Relaxed structures: C2/c Ta2O5(110) on P42/mnm SnO2(100)

2 cells of Ta2O5(110) on 5 of SnO2(100), with [001] along [01-1]; the film is strained by +4.0% and −0.2% in the plane and −1.6% along its normal. The learned potential PET-MAD placed the film on the substrate, for up to three pairs of terminations. DFT then relaxed up to 6 Å on each side of the interface, with the rest of the substrate held and the rest of the film rigid, and the same atoms of each slab alone.

The interface (160 O, 40 Sn and 32 Ta atoms), relaxed in r2SCAN+rVV10:
232
Lattice="3.2048 4.7519 0 -9.6145 9.5039 0 0 0 50.4" pbc="T T F"
O -0.001 1.725 6.62
O -6.41 6.477 6.62
O -3.206 6.477 6.62
O -0.001 6.477 6.62
O -6.41 11.229 6.62
Sn -1.603 2.321 7.654
Sn -4.808 7.073 7.654
Sn -1.604 7.073 7.654
Sn -8.013 11.825 7.654
Sn -4.808 11.825 7.654
O -3.205 3.425 8.513
O 0 3.425 8.513
O -6.41 8.177 8.513
O -3.205 8.177 8.513
O -6.41 12.929 8.513
O -4.809 5.725 9.171
O -1.604 5.725 9.171
O 1.601 5.725 9.171
O -8.013 10.477 9.171
O -4.809 10.477 9.171
Sn -0.001 0.005 10.056
Sn -3.206 4.757 10.056
Sn -0.001 4.757 10.056
Sn -6.411 9.509 10.056
Sn -3.206 9.509 10.056
O -1.604 3.822 10.964
O 1.601 3.822 10.964
O -8.013 8.574 10.964
O -4.809 8.574 10.964
O -1.604 8.574 10.964
O 0 1.451 11.515
O -3.205 6.203 11.515
O 0 6.203 11.515
O -6.41 10.955 11.515
O -3.205 10.955 11.515
Sn -1.602 2.376 12.428
Sn 1.602 2.376 12.428
Sn -4.807 7.128 12.428
Sn -1.602 7.128 12.428
Sn -4.807 11.88 12.428
O -3.205 3.3 13.351
O 0 3.3 13.351
O -6.41 8.052 13.351
O -3.205 8.052 13.351
O -6.41 12.803 13.351
O -4.807 5.676 13.88
O -1.602 5.676 13.88
O 1.602 5.676 13.88
O -8.012 10.427 13.88
O -4.807 10.427 13.88
Sn 0 0 14.804
Sn -3.205 4.752 14.804
Sn 0 4.752 14.804
Sn -6.41 9.504 14.804
Sn -3.205 9.504 14.804
O -1.602 3.828 15.727
O 1.602 3.828 15.727
O -8.012 8.58 15.727
O -4.807 8.58 15.727
O -1.602 8.58 15.727
O 0 1.452 16.256
O -3.205 6.204 16.256
O 0 6.204 16.256
O -6.41 10.956 16.256
O -3.205 10.956 16.256
Sn -1.602 2.376 17.18
Sn 1.602 2.376 17.18
Sn -4.807 7.128 17.18
Sn -1.602 7.128 17.18
Sn -4.807 11.88 17.18
O -3.205 3.3 18.104
O 0 3.3 18.104
O -6.41 8.052 18.104
O -3.205 8.052 18.104
O -6.41 12.803 18.104
O -4.807 5.676 18.632
O -1.602 5.676 18.632
O 1.602 5.676 18.632
O -8.012 10.427 18.632
O -4.807 10.427 18.632
Sn 0 0 19.556
Sn -3.205 4.752 19.556
Sn 0 4.752 19.556
Sn -6.41 9.504 19.556
Sn -3.205 9.504 19.556
O -1.604 8.56 20.427
O -1.602 3.819 20.461
O 1.594 3.812 20.456
O -8.013 8.572 20.465
O -4.795 8.582 20.479
O -0.023 1.419 21.021
O -0.001 6.182 21.021
O -6.384 10.938 21.01
O -3.168 10.947 21.048
O -3.245 6.172 21.08
Sn -1.606 2.355 21.906
Sn -1.627 7.166 21.882
Sn -8.003 11.843 21.888
Sn -4.824 7.21 22.017
Sn -4.781 11.867 21.955
O -3.191 3.363 22.725
O -6.433 12.842 22.746
O -0.006 3.324 22.778
O -6.444 8.163 22.823
O -3.165 8.125 22.871
O -1.531 5.85 23.402
O -8.052 10.544 23.426
O 1.583 5.778 23.535
O -4.785 10.551 23.519
O -4.828 5.799 23.55
Sn -3.146 4.782 24.106
Sn -6.391 14.167 24.235
Sn 0.011 4.653 24.279
Sn -6.435 9.499 24.464
Sn -3.28 9.48 24.481
O -1.63 4.098 25.203
O -4.858 8.51 25.178
O -1.445 8.69 25.24
O 1.628 3.871 25.268
O -8.119 8.78 25.317
O -6.466 10.984 25.882
O -3.097 10.008 26.647
O -0.061 2.541 26.687
Ta -7.752 11.866 26.863
O -2.954 3.21 27.156
Ta -1.288 9.049 27.203
O -1.148 5.268 27.708
O -7.593 7.578 27.707
O -3.693 5.822 27.763
O -6.88 13.126 27.814
Ta -1.22 3.27 28.021
O -8.066 10.421 28.139
Ta -4.179 10.503 28.236
O -2.124 8.001 28.484
O -4.796 8.756 28.776
O -1.494 1.616 28.876
Ta -8.451 8.769 28.947
Ta -2.079 6.162 29.07
O 0.313 3.819 29.251
O -6.001 6.1 29.363
O -2.405 4.185 29.628
O -5.573 11.249 29.584
O -0.535 6.425 30.194
O -6.97 8.821 30.192
O 2.954 4.394 30.28
Ta 1.205 5.094 30.271
Ta -5.154 7.613 30.333
O -3.546 6.725 30.36
O -8.025 11.358 31.201
Ta -3.038 3.438 31.323
O -1.609 8.927 31.254
Ta -6.284 10.618 31.286
O -1.377 2.171 31.423
O -4.588 9.277 31.391
O 0.415 4.427 32.008
O -5.994 6.803 32.008
O -2.194 4.737 32.306
O -5.399 11.865 32.306
Ta 0.267 2.28 32.521
Ta -2.938 9.408 32.521
O -0.434 7.015 32.773
O -6.843 9.391 32.773
O -0.013 0.616 33.255
O -3.218 7.744 33.255
Ta -0.716 5.352 33.51
Ta -7.125 7.728 33.51
O 1.747 2.896 33.724
O -4.663 5.272 33.724
O -0.861 3.205 34.021
O -4.066 10.332 34.021
O 0.927 5.446 34.625
O -5.483 7.822 34.625
Ta 2.596 4.166 34.752
O -2.055 5.791 34.807
Ta -3.814 6.542 34.752
O -5.26 12.919 34.807
Ta -1.595 2.48 35.712
O -0.148 7.979 35.654
Ta -4.8 9.608 35.712
O -6.557 10.355 35.654
O 0.076 1.197 35.838
O -3.129 8.325 35.838
O 1.865 3.438 36.441
O -4.544 5.814 36.441
O -0.744 3.748 36.74
O -3.948 10.876 36.74
Ta -1.488 8.419 36.954
Ta -7.898 10.795 36.954
O 1.016 6.026 37.207
O -5.393 8.402 37.207
O -1.768 6.755 37.688
O -8.177 9.131 37.688
Ta 0.734 4.363 37.944
Ta -5.675 6.739 37.944
O -3.213 4.283 38.157
O -6.418 11.411 38.157
O 0.589 2.216 38.455
O -2.615 9.343 38.455
O 2.376 4.476 39.08
Ta -2.375 5.578 39.14
O -4.033 6.852 39.08
Ta -5.58 12.706 39.14
O -0.613 4.832 39.198
O -7.023 7.207 39.198
O -1.848 2.292 40.077
O -5.053 9.42 40.077
Ta -0.162 1.517 40.215
O -1.662 7.364 40.198
Ta -3.367 8.645 40.215
O -8.071 9.74 40.198
O -2.965 4.837 40.886
O -6.17 11.965 40.886
O 0.746 2.813 41.222
O -2.459 9.941 41.222
Ta -0.121 7.558 41.323
Ta -6.53 9.934 41.323
O 2.594 4.956 41.696
O -3.816 7.332 41.696
O -0.301 5.692 41.813
O -6.71 8.068 41.813
Ta 2.221 3.295 42.509
Ta -4.188 5.671 42.509
O -1.683 2.98 42.575
O -4.888 10.107 42.575
O -1.023 8.43 42.727
O -7.433 10.806 42.727
Ta -0.912 4.525 43.083
Ta -4.116 11.653 43.083
O -2.463 5.476 43.623
O -5.668 12.604 43.623
O 0.817 3.943 43.741
O -5.593 6.319 43.741

The strained slab of C2/c Ta2O5(110) alone (80 O and 32 Ta atoms), relaxed in r2SCAN+rVV10:
112
Lattice="3.2048 4.7519 0 -9.6145 9.5039 0 0 0 30.24" pbc="T T F"
O 0.191 2.706 6.611
O -3.014 9.834 6.611
O -2.92 3.548 6.723
O -6.125 10.676 6.723
Ta -4.48 4.492 7.258
Ta -7.685 11.62 7.258
O -1.179 5.357 7.613
O -7.589 7.733 7.613
Ta -1.203 3.359 7.832
O -3.718 6.035 7.782
Ta -4.408 10.487 7.832
O -6.923 13.162 7.782
O -1.892 8.08 8.533
O -8.301 10.456 8.533
O -1.572 1.706 8.669
O -4.777 8.834 8.669
Ta -2.076 6.216 9.034
Ta -8.486 8.592 9.034
O 0.265 3.863 9.123
O -6.144 6.239 9.123
O -2.436 4.192 9.462
O -5.641 11.32 9.462
Ta 1.178 5.151 10.149
Ta -5.232 7.527 10.149
O -0.532 6.422 10.154
O -6.942 8.798 10.154
O 2.86 4.359 10.279
O -3.55 6.735 10.279
O -1.587 8.954 11.145
O -7.996 11.331 11.145
Ta -3.031 3.455 11.209
Ta -6.236 10.583 11.209
O -1.367 2.181 11.274
O -4.572 9.309 11.274
O 0.423 4.438 11.896
O -5.987 6.814 11.896
O -2.186 4.748 12.195
O -5.391 11.875 12.195
Ta 0.274 2.291 12.409
Ta -2.93 9.419 12.409
O -0.426 7.025 12.662
O -6.836 9.401 12.662
O -0.005 0.627 13.143
O -3.21 7.755 13.143
Ta -0.708 5.363 13.399
Ta -7.117 7.739 13.399
O 1.754 2.906 13.612
O -4.655 5.282 13.612
O -0.853 3.215 13.909
O -4.058 10.343 13.909
O 0.935 5.456 14.513
O -5.475 7.832 14.513
Ta 2.603 4.176 14.64
Ta -3.806 6.552 14.64
O -2.047 5.802 14.696
O -5.252 12.93 14.696
O -0.14 7.99 15.543
O -6.55 10.366 15.543
Ta -1.587 2.49 15.601
Ta -4.792 9.618 15.601
O 0.083 1.208 15.726
O -3.122 8.336 15.726
O 1.873 3.449 16.33
O -4.537 5.825 16.33
O -0.736 3.759 16.628
O -3.941 10.886 16.628
Ta -1.48 8.43 16.843
Ta -7.89 10.806 16.843
O 1.024 6.036 17.095
O -5.386 8.412 17.095
O -1.76 6.766 17.577
O -8.17 9.142 17.577
Ta 0.742 4.374 17.832
Ta -5.667 6.75 17.832
O -3.205 4.293 18.046
O -6.41 11.421 18.046
O 0.597 2.226 18.343
O -2.608 9.354 18.343
O 2.384 4.487 18.969
Ta -2.367 5.589 19.029
O -4.026 6.863 18.969
Ta -5.572 12.717 19.029
O -0.605 4.842 19.086
O -7.015 7.218 19.086
O -1.84 2.303 19.965
O -5.045 9.431 19.965
Ta -0.155 1.527 20.103
O -1.654 7.374 20.086
Ta -3.359 8.655 20.103
O -8.064 9.75 20.086
O -2.957 4.848 20.775
O -6.162 11.976 20.775
O 0.754 2.823 21.111
O -2.451 9.951 21.111
Ta -0.113 7.569 21.211
Ta -6.522 9.945 21.211
O 2.602 4.967 21.584
O -3.808 7.343 21.584
O -0.293 5.703 21.701
O -6.703 8.079 21.701
Ta 2.229 3.306 22.397
Ta -4.181 5.681 22.397
O -1.676 2.99 22.463
O -4.881 10.118 22.463
O -1.015 8.441 22.616
O -7.425 10.817 22.616
Ta -0.904 4.535 22.971
Ta -4.109 11.663 22.971
O -2.455 5.487 23.511
O -5.66 12.615 23.511
O 0.824 3.954 23.629
O -5.585 6.329 23.629
